Relaxed structures: P4132 Ta3Al2C(100) on Fm-3m TiN(100)

1 cell of Ta3Al2C(100) on 5 of TiN(100), with [001] along [01-3]; the film is strained by −5.0% and −5.0% in the plane and +4.7% along its normal. The learned potential PET-MAD placed the film on the substrate, for up to three pairs of terminations. DFT then relaxed up to 6 Å on each side of the interface, with the rest of the substrate held and the rest of the film rigid, and the same atoms of each slab alone.

The interface (14 Al, 7 C, 30 N, 21 Ta and 30 Ti atoms), relaxed in r2SCAN+rVV10:
102
Lattice="2.9929 5.9858 0 -5.9858 2.9929 0 0 0 38.4" pbc="T T F"
N -5.984 2.993 6.8
N -2.991 2.993 6.8
N 0.001 2.993 6.8
N -2.991 5.985 6.8
N 0.001 5.985 6.8
Ti -1.496 1.494 6.982
Ti -4.489 4.487 6.982
Ti -1.496 4.487 6.982
Ti 1.497 4.487 6.982
Ti -1.496 7.48 6.982
N -1.497 1.495 8.963
Ti -2.995 2.991 8.983
Ti -0.002 2.991 8.983
N -4.49 4.488 8.963
N -1.497 4.488 8.963
N 1.496 4.488 8.963
Ti -2.995 5.984 8.983
Ti -0.002 5.984 8.983
Ti 2.991 5.984 8.983
N -1.497 7.481 8.963
Ti -1.499 1.496 11.063
N -2.993 2.992 11.093
N 0 2.992 11.093
Ti -4.492 4.489 11.063
Ti -1.499 4.489 11.063
Ti 1.494 4.489 11.063
N -2.993 5.984 11.093
N 0 5.985 11.093
N 2.992 5.984 11.093
Ti -1.499 7.482 11.063
N -1.498 1.495 13.165
Ti -5.977 2.989 13.184
Ti -3.006 2.998 13.196
Ti -0.002 2.984 13.205
N -4.491 4.49 13.191
N -1.498 4.49 13.184
N 1.497 4.487 13.174
Ti -2.995 5.986 13.197
Ti -0.003 5.998 13.204
N -1.5 7.484 13.194
N -0.005 0.003 15.286
Ti -1.492 1.495 15.262
N -2.997 2.992 15.329
N 0.006 2.995 15.307
Ti -4.493 4.487 15.317
Ti -1.501 4.461 15.344
Ti 1.496 4.521 15.285
N -2.99 5.987 15.3
N -0.012 5.981 15.318
Ti -1.504 7.485 15.34
Ti -0.006 2.945 17.335
N -1.499 1.483 17.354
Ti -2.979 2.92 17.43
N -1.493 4.458 17.369
N 1.5 4.524 17.379
Ti -3.045 5.998 17.377
Ti 0.043 6.01 17.356
Ti -5.948 3.039 17.478
N -4.468 4.508 17.509
N -1.51 7.453 17.498
C -5.922 3.097 19.449
Ta -1.475 4.377 19.441
Al 1.31 4.531 19.484
Ta -1.921 7.23 19.669
Ta -4.246 4.65 19.767
Al -2.473 2.157 20.57
C -2.422 5.49 20.936
Ta -0.449 0.313 21.366
Al -0.162 3.004 21.482
Ta -0.267 5.76 21.648
Ta -3.563 6.696 22.238
Al -4.26 2.284 22.494
Ta -2.381 4.23 22.766
C 1.406 5.492 22.973
Al -5.068 4.617 23.414
Ta -1.862 1.569 23.551
Ta 0.162 4.259 24.167
Al -1.438 6.495 24.306
C -1.669 3.379 24.734
Ta 2.652 5.461 24.736
Al -3.72 5.758 25.201
Ta -3.653 3.01 25.347
Ta -0.39 2.051 26.03
Al 0.366 6.437 26.167
C -5.428 3.243 26.609
Ta -1.56 4.527 26.598
Al 1.123 4.147 27.051
Ta -2.106 7.215 27.174
Ta -4.144 4.487 27.836
Al -2.546 2.248 28.01
C -2.34 5.464 28.431
Ta -0.637 0.32 28.484
Al -0.24 2.984 28.92
Ta -0.306 5.763 28.976
Ta -3.584 6.763 29.66
Al -4.34 2.33 29.87
Ta -2.394 4.223 30.174
C 1.459 5.529 30.396
Ta -1.86 1.533 30.815
Al -5.044 4.686 30.841
Ta 0.108 4.263 31.384
Al -1.486 6.407 31.643

The strained slab of P4132 Ta3Al2C(100) alone (14 Al, 7 C and 21 Ta atoms), relaxed in r2SCAN+rVV10:
42
Lattice="2.9929 5.9858 0 -5.9858 2.9929 0 0 0 25.6" pbc="T T F"
C -5.467 3.147 6.647
Ta -1.561 4.335 6.783
Al 1.126 4.306 6.942
Ta -2.136 7.184 7.041
Ta -4.196 4.49 7.506
Al -2.57 2.152 7.871
C -2.374 5.457 8.288
Ta -0.571 0.313 8.454
Al -0.239 3.003 8.823
Ta -0.305 5.758 8.941
Ta -3.543 6.723 9.55
Al -4.307 2.335 9.752
Ta -2.398 4.241 10.142
C 1.436 5.515 10.207
Al -5.084 4.633 10.643
Ta -1.861 1.573 10.808
Ta 0.174 4.295 11.455
Al -1.428 6.529 11.584
C -1.64 3.355 12.028
Ta 2.659 5.479 12.018
Al -3.716 5.772 12.472
Ta -3.648 3.025 12.618
Ta -0.385 2.065 13.301
Al 0.37 6.451 13.439
C -5.424 3.258 13.88
Ta -1.555 4.541 13.869
Al 1.127 4.161 14.323
Ta -2.102 7.229 14.446
Ta -4.14 4.502 15.107
Al -2.541 2.262 15.282
C -2.336 5.478 15.703
Ta -0.633 0.334 15.755
Al -0.236 2.998 16.192
Ta -0.302 5.777 16.247
Ta -3.58 6.777 16.932
Al -4.335 2.344 17.142
Ta -2.39 4.237 17.445
C 1.463 5.543 17.667
Ta -1.856 1.547 18.086
Al -5.039 4.701 18.112
Ta 0.112 4.277 18.655
Al -1.482 6.421 18.915

The interface (14 Al, 7 C, 30 N, 21 Ta and 30 Ti atoms), relaxed in r2SCAN+rVV10:
102
Lattice="2.9929 5.9858 0 -5.9858 2.9929 0 0 0 38.4" pbc="T T F"
N -5.984 2.993 6.974
N -2.991 2.993 6.974
N 0.001 2.993 6.974
N -2.991 5.985 6.974
N 0.001 5.985 6.974
Ti -1.496 1.494 7.157
Ti -4.489 4.487 7.157
Ti -1.496 4.487 7.157
Ti 1.497 4.487 7.157
Ti -1.496 7.48 7.157
N -1.497 1.495 9.137
N -4.49 4.488 9.137
N -1.497 4.488 9.137
N 1.496 4.488 9.137
N -1.497 7.481 9.137
Ti -2.995 2.991 9.158
Ti -0.002 2.991 9.158
Ti -2.995 5.984 9.158
Ti -0.002 5.984 9.158
Ti 2.991 5.984 9.158
Ti -1.499 1.496 11.238
Ti -4.492 4.489 11.238
Ti -1.499 4.489 11.238
Ti 1.494 4.489 11.238
Ti -1.499 7.482 11.238
N -2.993 2.992 11.267
N 0 2.992 11.267
N -2.993 5.984 11.267
N 0 5.985 11.267
N 2.992 5.984 11.267
N -1.502 1.5 13.34
N 1.491 4.488 13.342
Ti -0.004 0.003 13.371
Ti -2.995 2.998 13.37
Ti -0.003 2.994 13.369
N -4.493 4.49 13.373
N -1.5 4.493 13.365
Ti -2.999 5.988 13.379
Ti 0 5.986 13.358
N -1.501 7.484 13.352
Ti -1.509 1.497 15.442
Ti 1.476 4.508 15.443
N -0.005 0.005 15.482
N -3.008 3.008 15.481
N -0.002 2.993 15.511
Ti -4.508 4.5 15.539
Ti -1.472 4.488 15.523
N -3.003 5.977 15.492
N -0.009 5.994 15.482
Ti -1.508 7.467 15.467
N -1.5 1.517 17.507
Ti -2.983 2.928 17.537
Ti -3.071 6.036 17.547
Ti 2.925 6.016 17.536
N -1.519 7.479 17.523
Ti -0.011 2.972 17.639
N -1.488 4.5 17.566
N 1.484 4.488 17.565
N -4.516 4.469 17.707
Ti 0.092 5.978 17.66
Al -1.706 7.451 19.509
Ta -1.582 4.668 19.627
Ta -4.422 4.193 19.84
C -0.026 6.235 19.766
Al -2.468 2.183 20.428
Ta 1.955 5.798 20.556
Ta 0.072 3.173 21.28
Al -3.195 6.251 21.318
C 0.317 1.12 21.697
Ta -0.485 5.867 21.927
Al -2.434 3.963 22.282
Ta -4.69 2.365 22.429
Ta -1.402 1.377 23.064
Al 1.657 4.599 23.197
Ta -4.726 4.909 23.627
C -0.452 7.089 23.703
Al -0.638 3.853 24.114
Ta -2.26 6.102 24.279
Ta -3.2 2.845 24.923
Al -2.98 8.756 25.08
C -3.54 4.85 25.515
Ta 0.314 6.136 25.512
Al -0.75 2.065 25.946
Ta 1.486 3.66 26.093
Ta -1.77 4.622 26.754
Al -1.839 7.376 26.912
C 0.26 4.918 27.345
Ta -4.457 4.081 27.375
Al -2.544 2.159 27.79
Ta 2.052 5.901 27.928
Ta 0.01 3.157 28.578
Al -3.219 6.24 28.762
C 0.245 1.117 29.217
Ta -0.525 5.838 29.162
Al -2.435 3.926 29.653
Ta -4.66 2.333 29.761
Ta -1.557 1.377 30.446
Al 1.741 4.639 30.708
Ta -4.686 4.947 30.807
C -0.497 7.039 31.066
Al -0.604 3.766 31.512
Ta -2.135 6.042 31.482

The strained slab of P4132 Ta3Al2C(100) alone (14 Al, 7 C and 21 Ta atoms), relaxed in r2SCAN+rVV10:
42
Lattice="2.9929 5.9858 0 -5.9858 2.9929 0 0 0 25.6" pbc="T T F"
Al -1.785 7.516 6.768
Ta -1.366 4.763 6.905
C -0.051 6.374 6.931
Ta -4.396 4.186 7.408
Al -2.433 2.256 7.513
Ta 1.843 5.786 7.821
Ta 0.067 3.233 8.611
Al -3.183 6.28 8.612
C 0.223 1.123 8.954
Ta -0.514 5.902 9.2
Al -2.445 3.966 9.514
Ta -4.71 2.391 9.716
Ta -1.395 1.399 10.347
Al 1.649 4.636 10.5
Ta -4.719 4.932 10.884
C -0.45 7.13 10.969
Al -0.654 3.885 11.385
Ta -2.262 6.144 11.565
Ta -3.208 2.884 12.207
Al -2.991 8.795 12.357
C -3.551 4.89 12.791
Ta 0.303 6.176 12.789
Al -0.761 2.104 13.223
Ta 1.475 3.7 13.37
Ta -1.781 4.661 14.031
Al -1.85 7.415 14.189
C 0.249 4.957 14.621
Ta -4.468 4.121 14.652
Al -2.555 2.198 15.067
Ta 2.041 5.94 15.205
Ta -0.001 3.196 15.854
Al -3.23 6.279 16.039
Ta -0.536 5.878 16.439
C 0.234 1.157 16.494
Al -2.446 3.965 16.929
Ta -4.671 2.372 17.038
Ta -1.568 1.417 17.723
Al 1.73 4.679 17.985
Ta -4.697 4.987 18.084
C -0.508 7.078 18.343
Al -0.615 3.806 18.788
Ta -2.146 6.081 18.759

The interface (14 Al, 7 C, 30 N, 21 Ta and 30 Ti atoms), relaxed in r2SCAN+rVV10:
102
Lattice="2.9929 5.9858 0 -5.9858 2.9929 0 0 0 38.4" pbc="T T F"
N -5.984 2.993 6.909
N -2.991 2.993 6.909
N 0.001 2.993 6.909
N -2.991 5.985 6.909
N 0.001 5.985 6.909
Ti -1.496 1.494 7.091
Ti -4.489 4.487 7.091
Ti -1.496 4.487 7.091
Ti 1.497 4.487 7.091
Ti -1.496 7.48 7.091
N -1.497 1.495 9.072
Ti -2.995 2.991 9.092
Ti -0.002 2.991 9.092
N -4.49 4.488 9.072
N -1.497 4.488 9.072
N 1.496 4.488 9.072
Ti -2.995 5.984 9.092
Ti -0.002 5.984 9.092
Ti 2.991 5.984 9.092
N -1.497 7.481 9.072
Ti -1.499 1.496 11.172
N -2.993 2.992 11.202
N 0 2.992 11.202
Ti -4.492 4.489 11.172
Ti -1.499 4.489 11.172
Ti 1.494 4.489 11.172
N -2.993 5.984 11.202
N 0 5.985 11.202
N 2.992 5.984 11.202
Ti -1.499 7.482 11.172
Ti -0.002 0.004 13.311
N -1.498 1.496 13.276
Ti -2.995 2.985 13.306
Ti -0.01 2.994 13.314
N -4.489 4.491 13.284
N -1.499 4.487 13.299
N 1.491 4.484 13.289
Ti -2.995 5.979 13.309
Ti 0.001 5.986 13.303
N -1.5 7.48 13.27
Ti -1.5 1.494 15.384
N -2.99 2.999 15.443
N -0.009 2.998 15.428
Ti -4.513 4.478 15.405
Ti -1.501 4.492 15.448
Ti 1.498 4.482 15.437
N -3 5.986 15.387
N -0.004 5.981 15.409
N 2.984 5.977 15.421
Ti -1.482 7.496 15.374
Ti -2.944 5.991 17.396
N -1.492 1.496 17.509
Ti -2.978 2.921 17.507
Ti -5.973 3.001 17.455
Ti -0.116 2.99 17.509
N -4.505 4.451 17.465
N 1.5 4.466 17.521
Ti 0.021 6.052 17.474
N -1.498 7.487 17.468
N -1.509 4.545 17.653
Al -4.437 4.505 19.399
Ta 1.623 4.202 19.58
Ta -1.613 5.029 19.876
Al 0.682 6.685 20.246
C -2.509 6.846 20.62
Ta -0.425 2.705 20.831
Al -3.112 3.018 21.095
Ta -2.844 8.878 21.281
Ta -3.812 5.63 21.99
Al 0.558 4.914 22.085
C 0.36 1.667 22.546
Ta -1.356 6.813 22.471
Al -1.734 4.127 22.988
Ta -1.674 1.371 23.131
Ta -4.386 3.403 23.791
Al 2.354 4.801 23.93
Ta 0.407 2.899 24.361
C -0.462 7.583 24.359
Al -2.876 5.51 24.817
Ta -0.12 5.584 24.968
Ta -2.155 2.843 25.64
Al -0.559 0.607 25.787
C -0.354 3.801 26.222
Ta -1.638 7.656 26.22
Al -4.264 4.364 26.649
Ta 1.652 4.125 26.792
Ta -1.604 5.077 27.447
Al 0.653 6.676 27.597
C -2.596 6.892 28.026
Ta -0.44 2.604 28.087
Al -3.086 3.011 28.485
Ta -5.842 2.938 28.68
Ta -3.828 5.646 29.292
Al 0.555 4.903 29.433
Ta -1.303 6.855 29.762
C 0.336 1.673 29.923
Al -1.834 4.243 30.43
Ta -1.684 1.376 30.685
Ta -4.463 3.414 31.204
Al -3.517 7.631 31.331
Ta 0.293 3.037 31.466
C -0.559 7.624 31.559

The strained slab of P4132 Ta3Al2C(100) alone (14 Al, 7 C and 21 Ta atoms), relaxed in r2SCAN+rVV10:
42
Lattice="2.9929 5.9858 0 -5.9858 2.9929 0 0 0 25.6" pbc="T T F"
Al -4.37 4.415 6.683
Ta 1.571 4.064 6.953
Ta -1.62 5.059 7.488
Al 0.678 6.63 7.526
C -2.537 6.867 7.912
Ta -0.44 2.623 8.146
Al -3.139 2.962 8.463
Ta -2.876 8.836 8.661
Ta -3.837 5.641 9.344
Al 0.537 4.901 9.41
Ta -1.371 6.793 9.827
C 0.352 1.66 9.884
Al -1.748 4.107 10.32
Ta -1.684 1.351 10.492
Ta -4.406 3.395 11.155
Al 2.331 4.79 11.275
Ta 0.393 2.885 11.719
C -0.478 7.572 11.714
Al -2.894 5.497 12.166
Ta -0.142 5.568 12.307
Ta -2.175 2.833 12.989
Al -0.578 0.597 13.137
C -0.374 3.791 13.572
Ta -1.658 7.646 13.569
Al -4.284 4.354 13.999
Ta 1.633 4.115 14.141
Ta -1.624 5.067 14.796
Al 0.633 6.666 14.947
Ta -0.46 2.594 15.436
C -2.616 6.882 15.375
Al -3.106 3.001 15.834
Ta -2.869 8.914 16.029
Ta -3.848 5.636 16.641
Al 0.535 4.893 16.783
Ta -1.323 6.845 17.111
C 0.316 1.663 17.273
Al -1.854 4.233 17.779
Ta -1.704 1.366 18.035
Ta -4.483 3.404 18.553
Al -3.537 7.621 18.68
Ta 0.273 3.027 18.816
C -0.579 7.614 18.909
